Relaxed surfaces of Mo3Ru (Pm-3n)

Miller indices refer to the conventional cell with roughly a = 5.0 Å. A slab's termination, or an adsorbate's site, needn't be the most stable one. Unless it was free, the lattice is the bulk crystal's, which may come from another functional.

A (100) slab (12 Mo and 4 Ru atoms), relaxed in RPBE with the first 8 atoms held:
16
Lattice="5.0017 0 0 0 5.0017 0 0 0 23.3329" pbc="T T F"
Mo 0 2.501 6.204
Ru 0 0 7.206
Mo 2.501 1.235 7.357
Mo 2.501 3.766 7.357
Mo 0 2.501 8.541
Mo 1.25 0 9.791
Mo 3.751 0 9.791
Ru 2.501 2.501 9.791
Mo 0 2.501 11.139
Ru 0 0 12.261
Mo 2.501 1.242 12.253
Mo 2.501 3.76 12.253
Mo 0 2.501 13.72
Mo 1.228 0 14.587
Mo 3.773 0 14.587
Ru 2.501 2.501 14.666

A (100) slab with N added as an adsorbate (24 Mo, 1 N and 8 Ru atoms), relaxed in RPBE with the first 16 atoms held:
33
Lattice="5.0017 5.0017 0 -5.0017 5.0017 0 0 0 23.3329" pbc="T T F"
Ru -2.501 2.501 6.154
Ru 2.501 2.501 6.154
Mo -3.775 5.002 6.22
Mo -1.227 5.002 6.22
Mo 1.227 5.002 6.22
Mo 3.775 5.002 6.22
Mo 0 2.501 7.131
Mo 0 7.502 7.131
Ru 0 0 8.541
Mo -2.501 3.751 8.541
Mo 2.501 3.751 8.541
Ru 0 5.002 8.541
Mo -2.501 6.252 8.541
Mo 2.501 6.252 8.541
Mo 0 2.501 9.791
Mo 0 7.502 9.791
Ru 2.501 2.501 11.041
Mo -3.745 4.985 11.014
Mo -1.256 4.985 11.014
Mo 1.256 5.018 11.015
Mo 3.746 5.018 11.015
Ru -2.501 2.5 11.05
Mo -0.019 2.5 12.345
Mo 0.019 7.502 12.345
Mo 2.501 3.825 13.424
Mo -2.501 6.177 13.424
Mo -2.501 3.727 13.479
Mo 2.501 6.274 13.477
Ru 0 0 13.555
Ru 0 5.001 13.555
Mo 0.52 2.5 14.721
Mo -0.52 7.502 14.721
N -2.501 7.501 15.11

A (100) slab with N added as an adsorbate (24 Mo, 1 N and 8 Ru atoms), relaxed in RPBE with the first 16 atoms held:
33
Lattice="5.0017 5.0017 0 -5.0017 5.0017 0 0 0 23.3329" pbc="T T F"
Mo 0 2.501 6.204
Mo 0 7.502 6.204
Ru 0 0 7.206
Ru 0 5.002 7.206
Mo -2.501 3.766 7.357
Mo 2.501 3.766 7.357
Mo -2.501 6.237 7.357
Mo 2.501 6.237 7.357
Mo 0 2.501 8.541
Mo 0 7.502 8.541
Ru -2.501 2.501 9.791
Ru 2.501 2.501 9.791
Mo -3.751 5.002 9.791
Mo -1.25 5.002 9.791
Mo 1.25 5.002 9.791
Mo 3.751 5.002 9.791
Mo 0.04 2.502 11.133
Mo -0.04 7.504 11.133
Mo 2.501 3.749 12.229
Mo -2.501 6.237 12.234
Mo 2.501 6.245 12.21
Ru -0.003 0.011 12.277
Mo -2.501 3.755 12.332
Ru 0.003 5.012 12.277
Mo -0.134 2.501 13.684
Mo 0.134 7.503 13.684
Ru -2.501 7.485 14.533
Mo 1.245 4.966 14.583
Mo 3.756 4.966 14.583
Mo -3.803 5.051 14.69
Mo -1.198 5.051 14.69
Ru 2.501 7.442 14.86
N -2.501 4.054 15.87

A (100) slab (24 Mo and 8 Ru atoms), relaxed in RPBE with the first 16 atoms held:
32
Lattice="5.0017 5.0017 0 -5.0017 5.0017 0 0 0 23.3329" pbc="T T F"
Ru -2.501 2.501 6.154
Ru 2.501 2.501 6.154
Mo -3.775 5.002 6.22
Mo -1.227 5.002 6.22
Mo 1.227 5.002 6.22
Mo 3.775 5.002 6.22
Mo 0 2.501 7.131
Mo 0 7.502 7.131
Ru 0 0 8.541
Mo -2.501 3.751 8.541
Mo 2.501 3.751 8.541
Ru 0 5.002 8.541
Mo -2.501 6.252 8.541
Mo 2.501 6.252 8.541
Mo 0 2.501 9.791
Mo 0 7.502 9.791
Ru -2.501 2.502 11.035
Ru 2.501 2.502 11.035
Mo -3.746 5.003 11.041
Mo -1.256 5.003 11.041
Mo 1.256 5.002 11.041
Mo 3.746 5.002 11.041
Mo 0 2.504 12.304
Mo 0 7.505 12.304
Mo -2.501 3.774 13.479
Mo 2.501 3.774 13.48
Mo -2.501 6.24 13.48
Mo 2.501 6.239 13.479
Ru 0 0.008 13.627
Ru 0 5.01 13.627
Mo 0.001 2.517 14.635
Mo -0.001 7.519 14.635

A (100) slab with O added as an adsorbate (24 Mo, 1 O and 8 Ru atoms), relaxed in RPBE with the first 16 atoms held:
33
Lattice="5.0017 5.0017 0 -5.0017 5.0017 0 0 0 23.3329" pbc="T T F"
Mo 0 2.501 6.204
Mo 0 7.502 6.204
Ru 0 0 7.206
Ru 0 5.002 7.206
Mo -2.501 3.766 7.357
Mo 2.501 3.766 7.357
Mo -2.501 6.237 7.357
Mo 2.501 6.237 7.357
Mo 0 2.501 8.541
Mo 0 7.502 8.541
Ru -2.501 2.501 9.791
Ru 2.501 2.501 9.791
Mo -3.751 5.002 9.791
Mo -1.25 5.002 9.791
Mo 1.25 5.002 9.791
Mo 3.751 5.002 9.791
Mo -0.032 2.51 11.131
Mo 0.034 7.512 11.131
Mo 2.504 3.768 12.234
Ru -0.006 5.017 12.25
Mo 2.501 6.268 12.23
Ru 0.012 0.018 12.252
Mo -2.5 3.786 12.263
Mo -2.499 6.257 12.329
Mo 0.123 2.523 13.693
Mo -0.128 7.521 13.693
Ru 2.503 7.42 14.547
Mo 1.229 4.978 14.564
Mo 3.777 4.971 14.562
Mo -3.793 4.941 14.668
Mo -1.204 4.954 14.667
Ru 2.492 2.506 14.872
O -2.505 5.823 16.011

A (100) slab with O added as an adsorbate (24 Mo, 1 O and 8 Ru atoms), relaxed in RPBE with the first 16 atoms held:
33
Lattice="5.0017 5.0017 0 -5.0017 5.0017 0 0 0 23.3329" pbc="T T F"
Mo 0 2.501 6.204
Mo 0 7.502 6.204
Ru 0 0 7.206
Ru 0 5.002 7.206
Mo -2.501 3.766 7.357
Mo 2.501 3.766 7.357
Mo -2.501 6.237 7.357
Mo 2.501 6.237 7.357
Mo 0 2.501 8.541
Mo 0 7.502 8.541
Ru -2.501 2.501 9.791
Ru 2.501 2.501 9.791
Mo -3.751 5.002 9.791
Mo -1.25 5.002 9.791
Mo 1.25 5.002 9.791
Mo 3.751 5.002 9.791
Mo 0.001 2.495 11.147
Mo 0.001 7.508 11.147
Mo -2.493 3.764 12.248
Mo 2.495 3.764 12.248
Mo -2.493 6.239 12.247
Mo 2.496 6.239 12.247
Ru -5.001 5.001 12.284
Ru 0.002 5 12.324
Mo 0.001 2.597 13.66
Mo 0.002 7.408 13.659
Mo -3.759 5.008 14.532
Mo 3.764 5.007 14.534
Ru -2.499 2.51 14.597
Ru 2.503 2.509 14.596
Mo -1.246 5.008 14.822
Mo 1.253 5.008 14.82
O 0.003 5.008 16.299

A (100) slab with O added as an adsorbate (24 Mo, 1 O and 8 Ru atoms), relaxed in RPBE with the first 16 atoms held:
33
Lattice="5.0017 5.0017 0 -5.0017 5.0017 0 0 0 23.3329" pbc="T T F"
Ru -2.501 2.501 6.154
Ru 2.501 2.501 6.154
Mo -3.775 5.002 6.22
Mo -1.227 5.002 6.22
Mo 1.227 5.002 6.22
Mo 3.775 5.002 6.22
Mo 0 2.501 7.131
Mo 0 7.502 7.131
Ru 0 0 8.541
Mo -2.501 3.751 8.541
Mo 2.501 3.751 8.541
Ru 0 5.002 8.541
Mo -2.501 6.252 8.541
Mo 2.501 6.252 8.541
Mo 0 2.501 9.791
Mo 0 7.502 9.791
Ru -2.501 2.501 11.038
Mo -3.745 5 11.021
Mo -1.256 5 11.021
Mo 1.256 5.004 11.021
Mo 3.745 5.004 11.021
Ru 2.501 2.501 11.084
Mo -0.026 2.501 12.325
Mo 0.026 7.503 12.325
Mo -2.501 3.75 13.479
Mo 2.501 3.818 13.489
Mo -2.501 6.185 13.487
Mo 2.501 6.252 13.476
Ru 0 0 13.555
Ru 0 5.002 13.555
Mo 0.409 2.499 14.666
Mo -0.409 7.501 14.666
O 2.501 2.5 15.193

A (210) slab (48 Mo and 16 Ru atoms), relaxed in RPBE:
64
Lattice="5.0017 0 0 0 22.3681 0 0 0 23.5272" pbc="T T F"
Ru 0 22.259 7.539
Mo 0 4.608 8.09
Mo 0 15.75 8.084
Mo 2.501 0.623 8.272
Ru 2.501 3.288 8.368
Ru 2.501 14.599 8.434
Mo 2.501 6.129 8.48
Mo 2.501 11.895 8.508
Mo 2.501 17.295 8.482
Mo 1.27 20.107 8.6
Mo 3.731 20.107 8.6
Mo 1.242 9.022 8.652
Mo 3.76 9.022 8.652
Mo 0 2.314 8.88
Mo 0 13.487 9.052
Ru 0 6.838 9.348
Ru 0 17.95 9.352
Mo 0 0.026 10.061
Mo 0 11.229 10.074
Mo 2.501 1.629 10.507
Mo 1.25 4.476 10.61
Mo 3.752 4.476 10.61
Mo 2.501 7.237 10.617
Ru 2.501 21.279 10.589
Ru 2.501 10.086 10.695
Mo 2.501 12.843 10.679
Mo 1.244 15.617 10.666
Mo 3.758 15.617 10.666
Mo 2.501 18.386 10.661
Mo 0 9.021 11.342
Mo 0 20.199 11.339
Ru 0 2.25 11.657
Ru 0 13.407 11.87
Mo 0 6.636 12.186
Mo 0 17.827 12.188
Mo 2.501 2.815 12.848
Ru 2.501 5.571 12.833
Mo 1.244 0.041 12.861
Mo 3.758 0.041 12.861
Mo 2.501 8.42 12.91
Mo 1.25 11.182 12.917
Mo 3.752 11.182 12.917
Ru 2.501 16.747 12.938
Mo 2.501 19.64 12.867
Mo 2.501 14.028 13.02
Mo 0 4.429 13.453
Mo 0 15.632 13.467
Ru 0 8.82 14.179
Ru 0 20.075 14.175
Mo 0 2.17 14.475
Mo 0 13.344 14.647
Mo 1.242 6.636 14.875
Mo 3.76 6.636 14.875
Mo 1.27 17.919 14.927
Mo 3.731 17.919 14.927
Mo 2.501 3.762 15.019
Mo 2.501 9.529 15.047
Mo 2.501 20.731 15.045
Ru 2.501 1.059 15.093
Ru 2.501 12.37 15.159
Mo 2.501 15.035 15.255
Mo 0 11.049 15.437
Mo 0 22.275 15.443
Ru 0 15.766 15.989

A (210) slab with N added as an adsorbate (96 Mo, 1 N and 32 Ru atoms), relaxed in RPBE with the first 66 atoms held:
129
Lattice="10.0033 0 0 0 22.3681 0 0 0 23.5272" pbc="T T F"
Ru 0 22.259 6.289
Ru 5.002 22.259 6.289
Mo 0 4.608 6.84
Mo 5.002 4.608 6.84
Mo 0 15.75 6.834
Mo 5.002 15.75 6.834
Mo 2.501 0.623 7.022
Mo 7.502 0.623 7.022
Ru 2.501 3.288 7.118
Ru 7.502 3.288 7.118
Mo 2.501 6.129 7.23
Mo 7.502 6.129 7.23
Ru 2.501 14.599 7.184
Ru 7.502 14.599 7.184
Mo 2.501 17.295 7.232
Mo 7.502 17.295 7.232
Mo 2.501 11.895 7.258
Mo 7.502 11.895 7.258
Mo 1.27 20.107 7.35
Mo 3.731 20.107 7.35
Mo 6.272 20.107 7.35
Mo 8.733 20.107 7.35
Mo 1.242 9.022 7.402
Mo 3.76 9.022 7.402
Mo 6.244 9.022 7.402
Mo 8.761 9.022 7.402
Mo 0 2.314 7.63
Mo 5.002 2.314 7.63
Mo 0 13.487 7.802
Mo 5.002 13.487 7.802
Ru 0 6.838 8.098
Ru 5.002 6.838 8.098
Ru 0 17.95 8.102
Ru 5.002 17.95 8.102
Mo 0 0.026 8.811
Mo 5.002 0.026 8.811
Mo 0 11.229 8.824
Mo 5.002 11.229 8.824
Mo 2.501 1.629 9.257
Mo 7.502 1.629 9.257
Ru 2.501 21.279 9.339
Ru 7.502 21.279 9.339
Mo 1.25 4.476 9.36
Mo 3.752 4.476 9.36
Mo 6.252 4.476 9.36
Mo 8.753 4.476 9.36
Mo 2.501 7.237 9.367
Mo 7.502 7.237 9.367
Ru 2.501 10.086 9.445
Ru 7.502 10.086 9.445
Mo 2.501 12.843 9.429
Mo 7.502 12.843 9.429
Mo 1.244 15.617 9.416
Mo 3.758 15.617 9.416
Mo 6.245 15.617 9.416
Mo 8.76 15.617 9.416
Mo 2.501 18.386 9.411
Mo 7.502 18.386 9.411
Mo 0 9.021 10.092
Mo 5.002 9.021 10.092
Mo 0 20.199 10.089
Mo 5.002 20.199 10.089
Ru 0 2.25 10.407
Ru 5.002 2.25 10.407
Ru 0 13.407 10.62
Ru 5.002 13.407 10.62
Mo 5.011 6.637 10.927
Mo 9.994 6.637 10.927
Mo 0.005 17.819 10.941
Mo 4.997 17.819 10.941
Mo 1.243 0.042 11.617
Mo 3.759 0.042 11.617
Mo 6.245 0.046 11.607
Mo 8.76 0.046 11.607
Mo 2.501 2.823 11.572
Mo 7.502 2.815 11.599
Ru 2.501 5.608 11.561
Ru 7.502 5.57 11.581
Mo 7.502 8.426 11.645
Mo 1.252 11.193 11.633
Mo 3.75 11.193 11.633
Mo 2.501 19.645 11.613
Mo 7.502 19.651 11.621
Mo 2.501 8.392 11.694
Mo 6.247 11.186 11.693
Mo 8.758 11.186 11.693
Ru 2.501 16.742 11.678
Ru 7.502 16.771 11.681
Mo 7.502 14.013 11.768
Mo 2.501 14.051 11.756
Mo 0.006 4.425 12.183
Mo 4.996 4.425 12.183
Mo 5.038 15.622 12.21
Mo 9.967 15.622 12.21
Ru 0.024 8.831 12.911
Ru 4.978 8.831 12.911
Ru 5.009 20.077 12.925
Ru 9.996 20.077 12.925
Mo 5.009 2.188 13.229
Mo 9.996 2.188 13.229
Mo 0.135 13.339 13.424
Mo 4.866 13.339 13.424
Mo 6.283 6.67 13.634
Mo 8.722 6.67 13.634
Mo 1.192 6.522 13.656
Mo 3.809 6.522 13.656
Mo 2.501 9.647 13.75
Mo 1.263 17.893 13.664
Mo 3.739 17.893 13.664
Mo 6.281 17.954 13.676
Mo 8.724 17.954 13.676
Ru 2.501 1.054 13.82
Ru 7.502 1.061 13.838
Mo 7.502 3.787 13.766
Mo 2.501 20.643 13.823
Mo 7.502 20.811 13.777
Mo 2.501 3.787 13.86
Mo 7.503 9.436 13.858
Ru 2.501 12.236 13.868
Ru 7.502 12.416 13.89
Mo 7.502 15.038 13.995
Mo 2.501 15.116 13.978
Mo 5.284 11.041 14.191
Mo 9.721 11.041 14.191
Mo 0.118 22.278 14.184
Mo 4.884 22.278 14.184
Ru 5.022 15.749 14.734
Ru 9.983 15.749 14.734
N 2.501 5.553 14.816

A (210) slab with N added as an adsorbate (96 Mo, 1 N and 32 Ru atoms), relaxed in RPBE with the first 66 atoms held:
129
Lattice="10.0033 0 0 0 22.3681 0 0 0 23.5272" pbc="T T F"
Ru 0 22.259 6.289
Ru 5.002 22.259 6.289
Mo 0 4.608 6.84
Mo 5.002 4.608 6.84
Mo 0 15.75 6.834
Mo 5.002 15.75 6.834
Mo 2.501 0.623 7.022
Mo 7.502 0.623 7.022
Ru 2.501 3.288 7.118
Ru 7.502 3.288 7.118
Mo 2.501 6.129 7.23
Mo 7.502 6.129 7.23
Ru 2.501 14.599 7.184
Ru 7.502 14.599 7.184
Mo 2.501 17.295 7.232
Mo 7.502 17.295 7.232
Mo 2.501 11.895 7.258
Mo 7.502 11.895 7.258
Mo 1.27 20.107 7.35
Mo 3.731 20.107 7.35
Mo 6.272 20.107 7.35
Mo 8.733 20.107 7.35
Mo 1.242 9.022 7.402
Mo 3.76 9.022 7.402
Mo 6.244 9.022 7.402
Mo 8.761 9.022 7.402
Mo 0 2.314 7.63
Mo 5.002 2.314 7.63
Mo 0 13.487 7.802
Mo 5.002 13.487 7.802
Ru 0 6.838 8.098
Ru 5.002 6.838 8.098
Ru 0 17.95 8.102
Ru 5.002 17.95 8.102
Mo 0 0.026 8.811
Mo 5.002 0.026 8.811
Mo 0 11.229 8.824
Mo 5.002 11.229 8.824
Mo 2.501 1.629 9.257
Mo 7.502 1.629 9.257
Ru 2.501 21.279 9.339
Ru 7.502 21.279 9.339
Mo 1.25 4.476 9.36
Mo 3.752 4.476 9.36
Mo 6.252 4.476 9.36
Mo 8.753 4.476 9.36
Mo 2.501 7.237 9.367
Mo 7.502 7.237 9.367
Ru 2.501 10.086 9.445
Ru 7.502 10.086 9.445
Mo 2.501 12.843 9.429
Mo 7.502 12.843 9.429
Mo 1.244 15.617 9.416
Mo 3.758 15.617 9.416
Mo 6.245 15.617 9.416
Mo 8.76 15.617 9.416
Mo 2.501 18.386 9.411
Mo 7.502 18.386 9.411
Mo 0 9.021 10.092
Mo 5.002 9.021 10.092
Mo 0 20.199 10.089
Mo 5.002 20.199 10.089
Ru 0 2.25 10.407
Ru 5.002 2.25 10.407
Ru 0 13.407 10.62
Ru 5.002 13.407 10.62
Mo 5.008 6.629 10.913
Mo 9.997 6.629 10.913
Mo 0.002 17.822 10.942
Mo 5 17.822 10.942
Mo 1.24 0.036 11.62
Mo 3.762 0.036 11.62
Mo 6.246 0.042 11.608
Mo 8.758 0.042 11.607
Mo 2.501 2.814 11.591
Mo 7.502 2.821 11.595
Ru 2.501 5.592 11.602
Ru 7.502 5.559 11.575
Mo 6.255 11.202 11.64
Mo 8.75 11.203 11.64
Mo 2.501 19.646 11.615
Mo 7.503 19.642 11.617
Mo 2.501 8.4 11.69
Mo 7.502 8.402 11.674
Mo 1.245 11.193 11.683
Mo 3.756 11.194 11.683
Ru 7.503 16.742 11.675
Ru 2.501 16.765 11.688
Mo 2.501 14.018 11.769
Mo 7.502 14.043 11.763
Mo 0.011 4.442 12.212
Mo 4.991 4.442 12.213
Mo 0.017 15.619 12.207
Mo 4.985 15.62 12.208
Ru 5.029 8.856 12.883
Ru 9.975 8.856 12.882
Ru 5.015 20.072 12.928
Ru 9.991 20.073 12.928
Mo 5.034 2.174 13.219
Mo 9.971 2.174 13.219
Mo 5.109 13.34 13.421
Mo 9.896 13.34 13.421
Mo 6.268 6.614 13.619
Mo 8.735 6.613 13.621
Mo 2.501 3.799 13.728
Mo 1.193 6.735 13.68
Mo 3.807 6.734 13.682
Mo 7.503 9.702 13.735
Mo 1.272 17.921 13.675
Mo 3.733 17.921 13.675
Mo 6.276 17.922 13.669
Mo 8.732 17.922 13.668
Ru 7.502 1.022 13.841
Ru 2.5 1.114 13.819
Mo 7.503 3.753 13.777
Mo 2.502 20.685 13.816
Mo 7.503 20.776 13.779
Ru 2.5 12.341 13.898
Ru 7.502 12.31 13.886
Mo 2.501 9.348 14.033
Mo 2.502 15.002 13.993
Mo 7.503 15.133 13.986
Mo 0.258 11.037 14.2
Mo 4.743 11.037 14.2
Mo 0.136 22.274 14.188
Mo 4.865 22.274 14.188
Ru 5.006 15.738 14.735
Ru 9.999 15.738 14.734
N 2.5 7.635 14.95

A (210) slab with O added as an adsorbate (96 Mo, 1 O and 32 Ru atoms), relaxed in RPBE with the first 66 atoms held:
129
Lattice="10.0033 0 0 0 22.3681 0 0 0 23.5272" pbc="T T F"
Ru 0 22.259 6.289
Ru 5.002 22.259 6.289
Mo 0 4.608 6.84
Mo 5.002 4.608 6.84
Mo 0 15.75 6.834
Mo 5.002 15.75 6.834
Mo 2.501 0.623 7.022
Mo 7.502 0.623 7.022
Ru 2.501 3.288 7.118
Ru 7.502 3.288 7.118
Mo 2.501 6.129 7.23
Mo 7.502 6.129 7.23
Ru 2.501 14.599 7.184
Ru 7.502 14.599 7.184
Mo 2.501 17.295 7.232
Mo 7.502 17.295 7.232
Mo 2.501 11.895 7.258
Mo 7.502 11.895 7.258
Mo 1.27 20.107 7.35
Mo 3.731 20.107 7.35
Mo 6.272 20.107 7.35
Mo 8.733 20.107 7.35
Mo 1.242 9.022 7.402
Mo 3.76 9.022 7.402
Mo 6.244 9.022 7.402
Mo 8.761 9.022 7.402
Mo 0 2.314 7.63
Mo 5.002 2.314 7.63
Mo 0 13.487 7.802
Mo 5.002 13.487 7.802
Ru 0 6.838 8.098
Ru 5.002 6.838 8.098
Ru 0 17.95 8.102
Ru 5.002 17.95 8.102
Mo 0 0.026 8.811
Mo 5.002 0.026 8.811
Mo 0 11.229 8.824
Mo 5.002 11.229 8.824
Mo 2.501 1.629 9.257
Mo 7.502 1.629 9.257
Ru 2.501 21.279 9.339
Ru 7.502 21.279 9.339
Mo 1.25 4.476 9.36
Mo 3.752 4.476 9.36
Mo 6.252 4.476 9.36
Mo 8.753 4.476 9.36
Mo 2.501 7.237 9.367
Mo 7.502 7.237 9.367
Ru 2.501 10.086 9.445
Ru 7.502 10.086 9.445
Mo 2.501 12.843 9.429
Mo 7.502 12.843 9.429
Mo 1.244 15.617 9.416
Mo 3.758 15.617 9.416
Mo 6.245 15.617 9.416
Mo 8.76 15.617 9.416
Mo 2.501 18.386 9.411
Mo 7.502 18.386 9.411
Mo 0 9.021 10.092
Mo 5.002 9.021 10.092
Mo 0 20.199 10.089
Mo 5.002 20.199 10.089
Ru 0 2.25 10.407
Ru 5.002 2.25 10.407
Ru 0 13.407 10.62
Ru 5.002 13.407 10.62
Mo 5.007 6.634 10.918
Mo 9.998 6.634 10.918
Mo 0.005 17.819 10.94
Mo 4.997 17.819 10.94
Mo 1.242 0.039 11.616
Mo 3.759 0.039 11.616
Mo 6.246 0.046 11.608
Mo 8.759 0.046 11.608
Mo 2.501 2.83 11.591
Mo 7.502 2.818 11.599
Ru 2.501 5.584 11.573
Ru 7.502 5.577 11.581
Mo 7.502 8.425 11.643
Mo 1.251 11.182 11.634
Mo 3.75 11.182 11.634
Mo 2.501 19.643 11.614
Mo 7.502 19.651 11.62
Mo 2.501 8.375 11.709
Mo 6.246 11.19 11.692
Mo 8.759 11.19 11.692
Ru 2.501 16.742 11.677
Ru 7.502 16.771 11.683
Mo 2.501 14.047 11.758
Mo 7.502 14.018 11.767
Mo -0.001 4.427 12.184
Mo 5.002 4.427 12.184
Mo 5.035 15.622 12.211
Mo 9.97 15.622 12.211
Ru 0.013 8.829 12.909
Ru 4.988 8.829 12.909
Ru 5.012 20.075 12.924
Ru 9.993 20.075 12.924
Mo 5.013 2.187 13.229
Mo 9.992 2.187 13.229
Mo 0.126 13.337 13.422
Mo 4.876 13.337 13.422
Mo 1.188 6.552 13.641
Mo 3.813 6.552 13.641
Mo 6.26 6.657 13.631
Mo 8.745 6.657 13.631
Mo 2.501 9.689 13.739
Mo 1.263 17.895 13.666
Mo 3.738 17.895 13.666
Mo 6.28 17.952 13.678
Mo 8.725 17.952 13.678
Ru 2.501 1.088 13.82
Ru 7.502 1.055 13.836
Mo 2.501 3.773 13.848
Mo 7.502 3.79 13.766
Mo 2.501 20.651 13.821
Mo 7.502 20.818 13.774
Mo 7.502 9.419 13.861
Ru 2.501 12.264 13.876
Ru 7.502 12.413 13.887
Mo 7.502 15.031 13.996
Mo 2.501 15.116 13.982
Mo 5.287 11.037 14.194
Mo 9.718 11.037 14.194
Mo 0.143 22.275 14.18
Mo 4.859 22.275 14.18
Ru 5.012 15.748 14.731
Ru 9.993 15.748 14.731
O 2.502 5.594 14.892

A (210) slab with O added as an adsorbate (96 Mo, 1 O and 32 Ru atoms), relaxed in RPBE with the first 66 atoms held:
129
Lattice="10.0033 0 0 0 22.3681 0 0 0 23.5272" pbc="T T F"
Ru 0 22.259 6.289
Ru 5.002 22.259 6.289
Mo 0 4.608 6.84
Mo 5.002 4.608 6.84
Mo 0 15.75 6.834
Mo 5.002 15.75 6.834
Mo 2.501 0.623 7.022
Mo 7.502 0.623 7.022
Ru 2.501 3.288 7.118
Ru 7.502 3.288 7.118
Mo 2.501 6.129 7.23
Mo 7.502 6.129 7.23
Ru 2.501 14.599 7.184
Ru 7.502 14.599 7.184
Mo 2.501 17.295 7.232
Mo 7.502 17.295 7.232
Mo 2.501 11.895 7.258
Mo 7.502 11.895 7.258
Mo 1.27 20.107 7.35
Mo 3.731 20.107 7.35
Mo 6.272 20.107 7.35
Mo 8.733 20.107 7.35
Mo 1.242 9.022 7.402
Mo 3.76 9.022 7.402
Mo 6.244 9.022 7.402
Mo 8.761 9.022 7.402
Mo 0 2.314 7.63
Mo 5.002 2.314 7.63
Mo 0 13.487 7.802
Mo 5.002 13.487 7.802
Ru 0 6.838 8.098
Ru 5.002 6.838 8.098
Ru 0 17.95 8.102
Ru 5.002 17.95 8.102
Mo 0 0.026 8.811
Mo 5.002 0.026 8.811
Mo 0 11.229 8.824
Mo 5.002 11.229 8.824
Mo 2.501 1.629 9.257
Mo 7.502 1.629 9.257
Ru 2.501 21.279 9.339
Ru 7.502 21.279 9.339
Mo 1.25 4.476 9.36
Mo 3.752 4.476 9.36
Mo 6.252 4.476 9.36
Mo 8.753 4.476 9.36
Mo 2.501 7.237 9.367
Mo 7.502 7.237 9.367
Ru 2.501 10.086 9.445
Ru 7.502 10.086 9.445
Mo 2.501 12.843 9.429
Mo 7.502 12.843 9.429
Mo 1.244 15.617 9.416
Mo 3.758 15.617 9.416
Mo 6.245 15.617 9.416
Mo 8.76 15.617 9.416
Mo 2.501 18.386 9.411
Mo 7.502 18.386 9.411
Mo 0 9.021 10.092
Mo 5.002 9.021 10.092
Mo 0 20.199 10.089
Mo 5.002 20.199 10.089
Ru 0 2.25 10.407
Ru 5.002 2.25 10.407
Ru 0 13.407 10.62
Ru 5.002 13.407 10.62
Mo 5.007 6.627 10.913
Mo 9.998 6.627 10.913
Mo 0.002 17.822 10.942
Mo 5 17.822 10.942
Mo 1.24 0.039 11.619
Mo 3.762 0.039 11.619
Mo 6.247 0.04 11.607
Mo 8.758 0.04 11.607
Mo 2.501 2.828 11.586
Mo 7.502 2.821 11.594
Ru 2.501 5.614 11.619
Ru 7.502 5.557 11.573
Mo 6.255 11.196 11.639
Mo 8.75 11.196 11.639
Mo 2.501 19.649 11.614
Mo 7.502 19.639 11.619
Mo 2.501 8.424 11.695
Mo 7.502 8.397 11.68
Mo 1.245 11.197 11.681
Mo 3.757 11.197 11.681
Ru 7.502 16.739 11.674
Ru 2.501 16.766 11.686
Mo 2.501 14.019 11.768
Mo 7.502 14.039 11.764
Mo 0.013 4.439 12.217
Mo 4.988 4.439 12.217
Mo 0.018 15.618 12.208
Mo 4.983 15.618 12.208
Ru 5.028 8.852 12.887
Ru 9.977 8.852 12.887
Ru 5.014 20.073 12.928
Ru 9.99 20.073 12.928
Mo 5.038 2.172 13.22
Mo 9.967 2.172 13.22
Mo 5.113 13.338 13.422
Mo 9.892 13.338 13.422
Mo 6.246 6.623 13.614
Mo 8.759 6.623 13.614
Mo 2.501 3.778 13.742
Mo 1.19 6.707 13.672
Mo 3.811 6.707 13.672
Mo 7.502 9.702 13.741
Mo 1.269 17.919 13.673
Mo 3.733 17.919 13.673
Mo 6.275 17.921 13.667
Mo 8.73 17.921 13.667
Ru 7.502 1.028 13.839
Ru 2.501 1.117 13.821
Mo 7.502 3.769 13.772
Mo 2.501 20.681 13.819
Mo 7.502 20.784 13.776
Ru 2.501 12.344 13.89
Ru 7.502 12.293 13.886
Mo 2.501 9.33 14.008
Mo 2.501 15.007 13.996
Mo 7.502 15.129 13.982
Mo 0.28 11.03 14.193
Mo 4.722 11.03 14.193
Mo 0.149 22.272 14.188
Mo 4.853 22.272 14.188
Ru 0.009 15.729 14.735
Ru 4.993 15.729 14.735
O 2.501 7.587 15.045
